Relaxed structures from a DFT study of a neutral In atom on Ga's site in clean GaAs(001)-c(4×4)α

They can include metastable forms and reference structures, such as a clean host or a free molecule. Learned potentials proposed many of the starting structures, and made any amorphous part.

A slab (As59Ga50H12In), relaxed in r2SCAN+rVV10 with the first 28 atoms held:
122
Lattice="11.2954 0 0 0 11.2954 0 0 0 32.5" pbc="T T F"
H 3.413 0.589 6
H 9.061 0.589 6
H 5.058 2.235 6
H 10.706 2.235 6
H 0.589 3.413 6
H 6.237 3.413 6
H 3.413 6.237 6
H 9.061 6.237 6
H 5.058 7.882 6
H 10.706 7.882 6
H 0.589 9.061 6
H 6.237 9.061 6
As 4.236 1.412 6.994
As 9.883 1.412 6.994
As 1.412 4.236 6.994
As 7.06 4.236 6.994
As 4.236 7.06 6.994
As 9.883 7.06 6.994
As 1.412 9.883 6.994
As 7.06 9.883 6.994
Ga 0 0 8.406
Ga 5.648 0 8.406
Ga 2.824 2.824 8.406
Ga 8.472 2.824 8.406
Ga 0 5.648 8.406
Ga 5.648 5.648 8.406
Ga 2.824 8.472 8.406
Ga 8.472 8.472 8.406
As 1.423 1.373 9.816
As 7.071 1.373 9.819
As 4.197 4.246 9.82
As 9.845 4.246 9.816
As 1.423 7.021 9.819
As 7.07 7.021 9.815
As 4.197 9.895 9.816
As 9.845 9.895 9.82
Ga 5.61 2.784 11.201
Ga 11.258 2.786 11.194
Ga 5.609 8.433 11.193
Ga 11.259 8.434 11.201
Ga 2.748 5.574 11.267
Ga 8.396 5.573 11.259
Ga 2.749 11.221 11.261
Ga 8.398 11.222 11.267
As 4.189 1.363 12.621
As 9.842 1.371 12.622
As 4.193 7.018 12.62
As 9.835 7.012 12.618
As 1.341 4.167 12.665
As 6.996 4.171 12.664
As 1.349 9.82 12.666
As 6.99 9.813 12.662
Ga 2.777 2.76 14.051
Ga 8.433 2.768 14.056
Ga 5.588 5.605 14.052
Ga 11.224 5.598 14.053
Ga 2.785 8.415 14.056
Ga 8.425 8.408 14.051
Ga 5.581 11.24 14.053
Ga 11.239 11.256 14.056
As 7.012 1.349 15.447
As 1.356 7.005 15.447
As 1.366 1.359 15.475
As 4.179 4.186 15.455
As 9.824 4.188 15.486
As 7.01 7.003 15.472
As 4.182 9.83 15.486
As 9.826 9.833 15.455
Ga 5.599 2.762 16.847
Ga 11.25 2.773 16.891
Ga 2.756 5.592 16.856
Ga 8.405 5.598 16.904
Ga 5.604 8.411 16.895
Ga 11.247 8.422 16.857
Ga 2.768 11.244 16.9
Ga 8.416 11.241 16.867
As 9.83 1.341 18.283
As 4.2 1.374 18.288
As 1.371 4.197 18.296
As 6.988 4.155 18.287
As 4.158 6.991 18.28
As 9.842 7.025 18.291
As 1.339 9.827 18.29
As 7.022 9.839 18.298
Ga 2.787 2.784 19.707
Ga 8.423 2.758 19.691
Ga 5.518 5.521 19.681
Ga 11.251 5.614 19.705
Ga 2.761 8.42 19.691
Ga 8.469 8.465 19.715
Ga 11.219 11.222 19.723
Ga 5.611 11.254 19.705
As 6.979 6.978 20.964
As 1.364 1.363 21.065
As 7.033 1.358 21.141
As 9.897 4.123 21.079
As 1.359 7.032 21.141
As 4.122 9.897 21.079
As 4.153 4.153 21.222
As 9.848 9.849 21.225
Ga 8.366 5.53 22.317
Ga 5.533 8.368 22.315
Ga 2.733 0.043 22.577
Ga 8.56 0.148 22.637
Ga 5.522 2.61 22.595
Ga 0.044 2.735 22.575
Ga 2.609 5.521 22.595
Ga 0.149 8.561 22.636
As 9.772 6.993 23.737
As 6.993 9.772 23.738
As 7.067 4.115 23.923
As 4.117 7.068 23.92
As 4.115 1.351 24.137
As 1.351 4.115 24.138
As 10.113 1.257 24.168
As 1.256 10.112 24.17
Ga 9.267 3.431 24.612
Ga 3.431 9.266 24.612
In 6.416 6.416 24.875
As 10.785 5.3 25.272
As 8.261 8.261 25.293
As 5.3 10.785 25.272

A slab (As59Ga50H12In), relaxed in r2SCAN+rVV10 with the first 28 atoms held:
122
Lattice="11.2954 0 0 0 11.2954 0 0 0 32.5" pbc="T T F"
H 3.413 0.589 6
H 9.061 0.589 6
H 5.058 2.235 6
H 10.706 2.235 6
H 0.589 3.413 6
H 6.237 3.413 6
H 3.413 6.237 6
H 9.061 6.237 6
H 5.058 7.882 6
H 10.706 7.882 6
H 0.589 9.061 6
H 6.237 9.061 6
As 4.236 1.412 6.994
As 9.883 1.412 6.994
As 1.412 4.236 6.994
As 7.06 4.236 6.994
As 4.236 7.06 6.994
As 9.883 7.06 6.994
As 1.412 9.883 6.994
As 7.06 9.883 6.994
Ga 0 0 8.406
Ga 5.648 0 8.406
Ga 2.824 2.824 8.406
Ga 8.472 2.824 8.406
Ga 0 5.648 8.406
Ga 5.648 5.648 8.406
Ga 2.824 8.472 8.406
Ga 8.472 8.472 8.406
As 1.423 1.373 9.816
As 7.071 1.373 9.819
As 4.197 4.246 9.82
As 9.845 4.246 9.816
As 1.423 7.021 9.819
As 7.07 7.021 9.815
As 4.197 9.894 9.816
As 9.845 9.894 9.82
Ga 5.61 2.785 11.201
Ga 11.258 2.786 11.195
Ga 5.609 8.432 11.192
Ga 11.258 8.434 11.201
Ga 2.749 5.574 11.267
Ga 8.396 5.573 11.259
Ga 2.749 11.221 11.261
Ga 8.398 11.222 11.267
As 4.189 1.363 12.621
As 9.842 1.369 12.622
As 4.194 7.017 12.62
As 9.834 7.012 12.618
As 1.341 4.168 12.664
As 6.995 4.172 12.664
As 1.349 9.82 12.666
As 6.99 9.812 12.661
Ga 2.776 2.76 14.051
Ga 8.432 2.768 14.053
Ga 5.588 5.606 14.055
Ga 11.225 5.599 14.053
Ga 2.786 8.415 14.055
Ga 8.423 8.406 14.051
Ga 5.582 11.241 14.053
Ga 11.239 11.255 14.058
As 7.012 1.35 15.447
As 1.358 7.005 15.448
As 1.365 1.359 15.476
As 4.178 4.186 15.455
As 9.824 4.189 15.482
As 7.01 7.004 15.476
As 4.183 9.831 15.484
As 9.825 9.83 15.454
Ga 5.597 2.762 16.847
Ga 11.246 2.775 16.889
Ga 2.757 5.592 16.86
Ga 8.408 5.595 16.904
Ga 5.602 8.415 16.898
Ga 11.246 8.42 16.857
Ga 2.77 11.243 16.899
Ga 8.417 11.24 16.864
As 9.829 1.342 18.28
As 4.2 1.374 18.289
As 1.366 4.197 18.297
As 6.99 4.152 18.286
As 4.158 6.992 18.283
As 9.849 7.015 18.293
As 1.335 9.831 18.286
As 7.022 9.845 18.3
Ga 8.417 2.747 19.692
Ga 2.782 2.782 19.703
Ga 5.528 5.525 19.68
Ga 11.251 5.604 19.722
Ga 2.745 8.416 19.686
Ga 8.475 8.466 19.7
Ga 11.225 11.234 19.723
Ga 5.613 11.261 19.712
As 6.998 6.981 20.961
As 1.369 1.369 21.08
As 9.888 4.101 21.086
As 4.109 9.896 21.062
As 7.029 1.363 21.163
As 4.151 4.157 21.204
As 1.356 7.03 21.154
As 9.852 9.852 21.208
Ga 8.38 5.526 22.323
Ga 5.534 8.379 22.285
Ga 2.742 0.036 22.581
Ga 8.564 0.129 22.637
Ga 5.51 2.635 22.601
Ga 0.028 2.72 22.597
Ga 2.634 5.527 22.596
Ga 0.135 8.571 22.634
As 9.766 7.002 23.742
As 6.976 9.761 23.723
As 6.975 4.224 23.934
As 4.177 7.046 23.93
As 4.116 1.352 24.139
As 1.348 4.142 24.138
As 10.172 1.143 24.161
As 1.289 10.082 24.176
Ga 6.371 6.422 24.624
Ga 3.472 9.249 24.613
In 9.284 3.449 24.862
As 8.08 8.1 25.234
As 10.943 5.488 25.34
As 5.315 10.792 25.27

A slab (As59Ga50H12In), relaxed in r2SCAN+rVV10 with the first 28 atoms held:
122
Lattice="11.2954 0 0 0 11.2954 0 0 0 32.5" pbc="T T F"
H 3.413 0.589 6
H 9.061 0.589 6
H 5.058 2.235 6
H 10.706 2.235 6
H 0.589 3.413 6
H 6.237 3.413 6
H 3.413 6.237 6
H 9.061 6.237 6
H 5.058 7.882 6
H 10.706 7.882 6
H 0.589 9.061 6
H 6.237 9.061 6
As 4.236 1.412 6.994
As 9.883 1.412 6.994
As 1.412 4.236 6.994
As 7.06 4.236 6.994
As 4.236 7.06 6.994
As 9.883 7.06 6.994
As 1.412 9.883 6.994
As 7.06 9.883 6.994
Ga 0 0 8.406
Ga 5.648 0 8.406
Ga 2.824 2.824 8.406
Ga 8.472 2.824 8.406
Ga 0 5.648 8.406
Ga 5.648 5.648 8.406
Ga 2.824 8.472 8.406
Ga 8.472 8.472 8.406
As 1.423 1.373 9.815
As 7.071 1.373 9.82
As 4.197 4.247 9.821
As 9.846 4.245 9.815
As 1.423 7.021 9.82
As 7.069 7.021 9.814
As 4.197 9.894 9.815
As 9.845 9.895 9.821
Ga 5.611 2.785 11.202
Ga 11.258 2.785 11.195
Ga 5.609 8.433 11.193
Ga 11.258 8.434 11.202
Ga 2.748 5.574 11.269
Ga 8.395 5.572 11.254
Ga 2.749 11.221 11.259
Ga 8.398 11.222 11.27
As 4.189 1.362 12.619
As 9.843 1.371 12.624
As 4.194 7.019 12.622
As 9.831 7.009 12.614
As 1.341 4.167 12.666
As 6.998 4.174 12.664
As 1.35 9.821 12.666
As 6.989 9.812 12.663
Ga 8.422 8.401 14.049
Ga 2.778 2.758 14.051
Ga 8.434 2.773 14.055
Ga 5.592 5.608 14.054
Ga 11.219 5.597 14.051
Ga 2.785 8.417 14.057
Ga 5.58 11.242 14.054
Ga 11.241 11.255 14.058
As 7.011 1.355 15.442
As 4.183 4.185 15.449
As 1.349 7.006 15.441
As 9.827 9.823 15.447
As 1.368 1.358 15.479
As 9.825 4.189 15.492
As 7.01 7.005 15.482
As 4.182 9.833 15.489
Ga 2.75 5.589 16.838
Ga 8.417 11.236 16.845
Ga 5.6 2.765 16.85
Ga 11.253 2.773 16.899
Ga 8.408 5.598 16.913
Ga 5.602 8.417 16.905
Ga 11.245 8.42 16.861
Ga 2.769 11.244 16.908
As 9.834 1.316 18.267
As 4.202 1.38 18.293
As 1.387 4.196 18.295
As 6.99 4.153 18.297
As 4.133 6.993 18.266
As 9.848 7.023 18.305
As 1.334 9.826 18.294
As 7.023 9.863 18.296
Ga 8.424 2.716 19.671
Ga 2.793 2.782 19.725
Ga 5.489 5.522 19.658
Ga 11.272 5.61 19.71
Ga 2.743 8.415 19.7
Ga 8.479 8.494 19.703
Ga 11.226 11.224 19.737
Ga 5.611 11.27 19.72
As 6.902 7.057 20.888
As 9.976 4.016 21.018
As 1.382 1.352 21.088
As 4.104 9.91 21.068
As 7.03 1.371 21.174
As 4.161 4.159 21.238
As 1.354 7.032 21.176
As 9.856 9.853 21.247
In 8.34 5.49 22.32
Ga 5.519 8.411 22.307
Ga 2.753 0.035 22.588
Ga 5.532 2.64 22.645
Ga 0.069 2.714 22.608
Ga 2.633 5.531 22.624
Ga 8.563 0.148 22.657
Ga 0.16 8.581 22.678
As 9.808 7.043 23.845
As 6.987 9.764 23.752
As 4.207 7.04 23.941
As 4.117 1.345 24.15
As 10.081 1.296 24.193
As 1.356 4.125 24.161
As 6.944 4.112 24.198
As 1.307 10.103 24.197
Ga 3.482 9.244 24.637
Ga 9.24 3.476 24.672
Ga 6.399 6.4 24.689
As 10.812 5.305 25.338
As 8.076 8.122 25.301
As 5.318 10.795 25.292

A slab (As59Ga50H12In), relaxed in r2SCAN+rVV10 with the first 28 atoms held:
122
Lattice="11.2954 0 0 0 11.2954 0 0 0 32.5" pbc="T T F"
H 3.413 0.589 6
H 9.061 0.589 6
H 5.058 2.235 6
H 10.706 2.235 6
H 0.589 3.413 6
H 6.237 3.413 6
H 3.413 6.237 6
H 9.061 6.237 6
H 5.058 7.882 6
H 10.706 7.882 6
H 0.589 9.061 6
H 6.237 9.061 6
As 4.236 1.412 6.994
As 9.883 1.412 6.994
As 1.412 4.236 6.994
As 7.06 4.236 6.994
As 4.236 7.06 6.994
As 9.883 7.06 6.994
As 1.412 9.883 6.994
As 7.06 9.883 6.994
Ga 0 0 8.406
Ga 5.648 0 8.406
Ga 2.824 2.824 8.406
Ga 8.472 2.824 8.406
Ga 0 5.648 8.406
Ga 5.648 5.648 8.406
Ga 2.824 8.472 8.406
Ga 8.472 8.472 8.406
As 1.423 1.373 9.816
As 7.072 1.373 9.818
As 4.196 4.247 9.819
As 9.845 4.246 9.816
As 1.423 7.021 9.818
As 7.07 7.02 9.815
As 4.197 9.894 9.816
As 9.845 9.895 9.82
Ga 5.61 2.785 11.197
Ga 11.258 2.786 11.196
Ga 5.609 8.433 11.194
Ga 11.259 8.434 11.2
Ga 2.748 5.574 11.267
Ga 8.396 5.572 11.26
Ga 2.749 11.221 11.262
Ga 8.398 11.222 11.268
As 4.191 1.365 12.619
As 9.842 1.37 12.623
As 4.193 7.017 12.621
As 9.835 7.012 12.617
As 1.341 4.168 12.665
As 6.994 4.169 12.663
As 1.348 9.819 12.666
As 6.99 9.813 12.662
Ga 2.779 2.762 14.05
Ga 8.429 2.767 14.055
Ga 5.587 5.602 14.053
Ga 11.224 5.6 14.054
Ga 2.785 8.415 14.056
Ga 8.425 8.407 14.051
Ga 5.583 11.244 14.053
Ga 11.239 11.254 14.057
As 7.013 1.348 15.453
As 1.369 1.358 15.472
As 4.178 4.186 15.459
As 9.82 4.19 15.481
As 1.357 7.005 15.451
As 7.012 7 15.469
As 4.181 9.835 15.481
As 9.825 9.831 15.456
Ga 5.597 2.762 16.852
Ga 11.245 2.772 16.879
Ga 2.753 5.591 16.865
Ga 8.408 5.598 16.906
Ga 5.604 8.414 16.881
Ga 11.248 8.424 16.86
Ga 2.77 11.245 16.902
Ga 8.418 11.237 16.873
As 9.842 1.338 18.281
As 4.202 1.37 18.296
As 1.356 4.189 18.292
As 6.99 4.156 18.289
As 4.155 7.01 18.272
As 9.847 7.025 18.295
As 1.336 9.835 18.293
As 7.022 9.827 18.296
Ga 2.766 2.773 19.701
Ga 8.432 2.751 19.682
Ga 5.524 5.548 19.66
Ga 11.248 5.609 19.714
Ga 2.755 8.431 19.695
Ga 8.477 8.466 19.721
Ga 5.611 11.236 19.705
Ga 11.228 11.229 19.741
As 6.992 6.977 20.971
As 7.082 1.306 21.113
As 1.377 1.354 21.106
As 9.885 4.117 21.085
As 1.352 7.043 21.143
As 4.11 9.902 21.096
As 4.101 4.214 21.154
As 9.861 9.847 21.241
Ga 8.378 5.535 22.339
Ga 5.549 8.384 22.306
Ga 2.711 0.003 22.643
Ga 0.041 2.75 22.584
Ga 2.622 5.548 22.581
Ga 0.138 8.545 22.646
Ga 8.582 0.144 22.655
In 5.489 2.614 22.704
As 9.771 6.99 23.754
As 6.98 9.777 23.756
As 4.222 6.999 23.929
As 1.373 4.136 24.123
As 7.102 4.253 24.079
As 10.101 1.302 24.193
As 1.268 10.019 24.212
As 4.004 1.242 24.331
Ga 3.453 9.167 24.645
Ga 9.313 3.499 24.684
Ga 6.43 6.455 24.695
As 10.854 5.348 25.296
As 8.128 8.143 25.261
As 5.284 10.691 25.353

A slab (As59Ga50H12In), relaxed in r2SCAN+rVV10 with the first 28 atoms held:
122
Lattice="11.2954 0 0 0 11.2954 0 0 0 32.5" pbc="T T F"
H 3.413 0.589 6
H 9.061 0.589 6
H 5.058 2.235 6
H 10.706 2.235 6
H 0.589 3.413 6
H 6.237 3.413 6
H 3.413 6.237 6
H 9.061 6.237 6
H 5.058 7.882 6
H 10.706 7.882 6
H 0.589 9.061 6
H 6.237 9.061 6
As 4.236 1.412 6.994
As 9.883 1.412 6.994
As 1.412 4.236 6.994
As 7.06 4.236 6.994
As 4.236 7.06 6.994
As 9.883 7.06 6.994
As 1.412 9.883 6.994
As 7.06 9.883 6.994
Ga 0 0 8.406
Ga 5.648 0 8.406
Ga 2.824 2.824 8.406
Ga 8.472 2.824 8.406
Ga 0 5.648 8.406
Ga 5.648 5.648 8.406
Ga 2.824 8.472 8.406
Ga 8.472 8.472 8.406
As 1.422 1.374 9.815
As 7.071 1.373 9.82
As 4.197 4.246 9.821
As 9.845 4.247 9.815
As 1.423 7.021 9.82
As 7.071 7.021 9.814
As 4.197 9.894 9.815
As 9.845 9.895 9.821
Ga 5.61 2.784 11.202
Ga 11.257 2.786 11.194
Ga 5.61 8.432 11.192
Ga 11.259 8.434 11.202
Ga 2.749 5.574 11.268
Ga 8.396 5.573 11.258
Ga 2.749 11.222 11.258
Ga 8.398 11.222 11.269
As 4.187 1.361 12.62
As 9.842 1.372 12.622
As 4.195 7.017 12.621
As 9.834 7.011 12.617
As 1.34 4.167 12.665
As 6.997 4.172 12.664
As 1.351 9.822 12.665
As 6.989 9.811 12.662
Ga 2.775 2.759 14.051
Ga 8.432 2.77 14.056
Ga 5.591 5.605 14.055
Ga 11.223 5.598 14.054
Ga 2.789 8.419 14.054
Ga 8.424 8.405 14.052
Ga 5.577 11.238 14.052
Ga 11.241 11.258 14.055
As 7.005 1.351 15.44
As 1.358 7.01 15.441
As 9.827 9.833 15.448
As 1.366 1.359 15.48
As 4.178 4.184 15.452
As 9.825 4.188 15.489
As 7.012 7.002 15.479
As 4.185 9.827 15.493
Ga 5.592 2.759 16.848
Ga 2.757 5.598 16.846
Ga 8.41 11.24 16.85
Ga 11.249 2.774 16.898
Ga 8.408 5.597 16.911
Ga 5.608 8.408 16.908
Ga 11.251 8.427 16.852
Ga 2.769 11.242 16.904
As 9.813 1.335 18.272
As 4.201 1.369 18.296
As 6.983 4.149 18.286
As 1.376 4.21 18.29
As 4.156 6.982 18.285
As 9.854 7.03 18.289
As 1.338 9.826 18.294
As 7.035 9.844 18.3
Ga 8.408 2.741 19.689
Ga 2.79 2.797 19.699
Ga 5.518 5.51 19.688
Ga 11.262 5.624 19.71
Ga 2.756 8.413 19.694
Ga 8.489 8.474 19.715
Ga 5.617 11.248 19.712
Ga 11.197 11.215 19.711
As 6.992 6.983 20.942
As 1.281 1.435 21.014
As 9.871 4.137 21.049
As 4.14 9.871 21.068
As 7.03 1.348 21.166
As 4.165 4.128 21.239
As 1.369 7.031 21.168
As 9.871 9.841 21.252
Ga 8.373 5.545 22.293
Ga 5.556 8.366 22.294
Ga 5.55 2.613 22.649
Ga 11.293 2.786 22.558
Ga 2.639 5.515 22.606
In 2.695 0.116 22.719
Ga 8.569 0.137 22.655
Ga 0.155 8.538 22.693
As 9.759 6.966 23.74
As 6.994 9.744 23.749
As 7.058 4.196 23.938
As 4.22 7.008 23.925
As 1.345 4.115 24.127
As 10.101 1.293 24.17
As 4.261 1.436 24.359
As 1.231 9.936 24.39
Ga 9.257 3.47 24.631
Ga 6.418 6.389 24.643
Ga 3.476 9.179 24.687
As 10.801 5.31 25.285
As 8.108 8.08 25.254
As 5.351 10.714 25.34

A slab (As59Ga50H12In), relaxed in r2SCAN+rVV10 with the first 28 atoms held:
122
Lattice="11.2954 0 0 0 11.2954 0 0 0 32.5" pbc="T T F"
H 3.413 0.589 6
H 9.061 0.589 6
H 5.058 2.235 6
H 10.706 2.235 6
H 0.589 3.413 6
H 6.237 3.413 6
H 3.413 6.237 6
H 9.061 6.237 6
H 5.058 7.882 6
H 10.706 7.882 6
H 0.589 9.061 6
H 6.237 9.061 6
As 4.236 1.412 6.994
As 9.883 1.412 6.994
As 1.412 4.236 6.994
As 7.06 4.236 6.994
As 4.236 7.06 6.994
As 9.883 7.06 6.994
As 1.412 9.883 6.994
As 7.06 9.883 6.994
Ga 0 0 8.406
Ga 5.648 0 8.406
Ga 2.824 2.824 8.406
Ga 8.472 2.824 8.406
Ga 0 5.648 8.406
Ga 5.648 5.648 8.406
Ga 2.824 8.472 8.406
Ga 8.472 8.472 8.406
As 1.423 1.373 9.815
As 7.071 1.373 9.82
As 4.198 4.248 9.819
As 9.845 4.246 9.817
As 1.423 7.022 9.82
As 7.069 7.019 9.813
As 4.196 9.894 9.817
As 9.845 9.895 9.819
Ga 5.611 2.788 11.2
Ga 11.259 2.784 11.195
Ga 5.608 8.429 11.191
Ga 11.258 8.435 11.202
Ga 2.752 5.575 11.267
Ga 8.393 5.572 11.258
Ga 2.748 11.222 11.261
Ga 8.399 11.222 11.269
As 4.187 1.369 12.616
As 9.843 1.37 12.625
As 4.194 7.018 12.625
As 9.828 7.013 12.613
As 1.347 4.166 12.661
As 6.996 4.172 12.669
As 1.348 9.822 12.669
As 6.991 9.806 12.657
Ga 11.223 5.597 14.036
Ga 5.581 11.24 14.036
Ga 2.778 2.761 14.057
Ga 8.434 2.768 14.06
Ga 5.589 5.606 14.06
Ga 2.785 8.417 14.06
Ga 8.422 8.405 14.055
Ga 11.239 11.256 14.064
As 7.013 1.332 15.436
As 1.339 7.006 15.436
As 1.367 1.36 15.485
As 4.18 4.186 15.465
As 9.842 4.187 15.478
As 7.011 7.004 15.485
As 4.18 9.849 15.478
As 9.823 9.83 15.46
Ga 5.6 2.737 16.836
Ga 2.732 5.593 16.845
Ga 11.253 2.775 16.907
Ga 8.433 5.598 16.895
Ga 5.604 8.44 16.886
Ga 11.245 8.422 16.865
Ga 2.769 11.248 16.916
Ga 8.417 11.239 16.874
As 7.066 4.081 18.229
As 4.083 7.069 18.221
As 9.844 1.324 18.296
As 4.198 1.379 18.311
As 1.377 4.195 18.318
As 9.85 7.026 18.309
As 1.321 9.841 18.303
As 7.023 9.847 18.316
Ga 8.441 2.723 19.707
Ga 2.755 2.752 19.748
In 5.488 5.492 19.715
Ga 11.255 5.61 19.729
Ga 2.726 8.438 19.707
Ga 8.498 8.495 19.729
Ga 5.607 11.258 19.729
Ga 11.219 11.222 19.756
As 7.057 7.055 21.045
As 1.346 1.345 21.125
As 9.897 4.109 21.091
As 4.108 9.897 21.09
As 7.025 1.358 21.178
As 1.36 7.024 21.178
As 9.859 9.859 21.264
As 4.059 4.059 21.356
Ga 8.408 5.54 22.342
Ga 5.542 8.409 22.339
Ga 2.744 0.026 22.624
Ga 0.028 2.745 22.624
Ga 8.554 0.148 22.678
Ga 5.527 2.586 22.676
Ga 2.586 5.526 22.678
Ga 0.149 8.555 22.677
As 9.775 6.976 23.795
As 6.976 9.775 23.796
As 7.031 4.191 23.956
As 4.193 7.031 23.953
As 4.125 1.317 24.208
As 10.07 1.29 24.216
As 1.317 4.124 24.21
As 1.29 10.069 24.218
Ga 6.393 6.393 24.646
Ga 9.226 3.469 24.675
Ga 3.47 9.225 24.674
As 8.081 8.081 25.273
As 10.764 5.305 25.356
As 5.305 10.764 25.356

A slab (As59Ga50H12In), relaxed in r2SCAN+rVV10 with the first 28 atoms held:
122
Lattice="11.2954 0 0 0 11.2954 0 0 0 32.5" pbc="T T F"
H 3.413 0.589 6
H 9.061 0.589 6
H 5.058 2.235 6
H 10.706 2.235 6
H 0.589 3.413 6
H 6.237 3.413 6
H 3.413 6.237 6
H 9.061 6.237 6
H 5.058 7.882 6
H 10.706 7.882 6
H 0.589 9.061 6
H 6.237 9.061 6
As 4.236 1.412 6.994
As 9.883 1.412 6.994
As 1.412 4.236 6.994
As 7.06 4.236 6.994
As 4.236 7.06 6.994
As 9.883 7.06 6.994
As 1.412 9.883 6.994
As 7.06 9.883 6.994
Ga 0 0 8.406
Ga 5.648 0 8.406
Ga 2.824 2.824 8.406
Ga 8.472 2.824 8.406
Ga 0 5.648 8.406
Ga 5.648 5.648 8.406
Ga 2.824 8.472 8.406
Ga 8.472 8.472 8.406
As 1.423 1.373 9.817
As 7.073 1.374 9.817
As 4.197 4.247 9.821
As 9.844 4.245 9.814
As 1.423 7.021 9.818
As 7.07 7.021 9.816
As 4.196 9.894 9.815
As 9.846 9.895 9.821
Ga 5.614 2.786 11.2
Ga 11.254 2.785 11.194
Ga 5.608 8.433 11.193
Ga 11.26 8.433 11.202
Ga 2.748 5.575 11.268
Ga 8.395 5.569 11.258
Ga 2.75 11.22 11.261
Ga 8.399 11.225 11.267
As 4.196 1.361 12.616
As 9.842 1.371 12.628
As 4.192 7.019 12.623
As 9.836 7.005 12.613
As 1.334 4.169 12.661
As 6.996 4.172 12.669
As 1.351 9.819 12.669
As 6.988 9.818 12.657
Ga 2.776 2.759 14.033
Ga 8.423 8.406 14.033
Ga 8.432 2.77 14.063
Ga 5.587 5.608 14.058
Ga 11.222 5.597 14.059
Ga 2.786 8.415 14.064
Ga 5.583 11.242 14.059
Ga 11.241 11.254 14.061
As 4.161 4.187 15.444
As 9.827 9.813 15.443
As 1.384 1.357 15.467
As 7.011 1.351 15.458
As 9.823 4.189 15.497
As 1.356 7.003 15.455
As 7.009 7.022 15.466
As 4.184 9.833 15.494
Ga 5.571 2.764 16.837
Ga 11.275 2.773 16.88
Ga 2.753 5.589 16.869
Ga 8.405 5.623 16.896
Ga 5.605 8.418 16.91
Ga 11.247 8.419 16.867
Ga 2.773 11.244 16.914
Ga 8.42 11.216 16.851
As 9.908 1.264 18.223
As 6.913 4.227 18.231
As 4.2 1.375 18.311
As 1.371 4.195 18.316
As 4.143 7.004 18.292
As 9.848 7.024 18.311
As 1.349 9.816 18.302
As 7.023 9.85 18.317
In 8.414 2.74 19.73
Ga 2.781 2.778 19.736
Ga 5.493 5.544 19.697
Ga 11.277 5.634 19.736
Ga 2.751 8.416 19.712
Ga 8.475 8.474 19.726
Ga 5.587 11.236 19.738
Ga 11.246 11.205 19.746
As 6.988 6.983 20.969
As 1.364 1.361 21.11
As 4.103 9.88 21.103
As 4.148 4.153 21.244
As 9.985 4.184 21.191
As 1.37 7.041 21.184
As 9.851 9.856 21.25
As 6.942 1.275 21.284
Ga 8.384 5.565 22.343
Ga 5.55 8.377 22.325
Ga 2.735 0.03 22.617
Ga 2.628 5.526 22.637
Ga 8.565 0.12 22.707
Ga 5.476 2.629 22.681
Ga 0.089 2.742 22.662
Ga 0.14 8.565 22.672
As 9.748 7.006 23.792
As 6.99 9.742 23.792
As 7.025 4.197 23.96
As 4.2 7.029 23.959
As 4.076 1.342 24.212
As 10.085 1.293 24.224
As 1.384 4.139 24.221
As 1.285 10.072 24.214
Ga 9.235 3.478 24.635
Ga 3.469 9.23 24.649
Ga 6.393 6.391 24.683
As 10.778 5.313 25.309
As 8.075 8.083 25.316
As 5.3 10.779 25.316
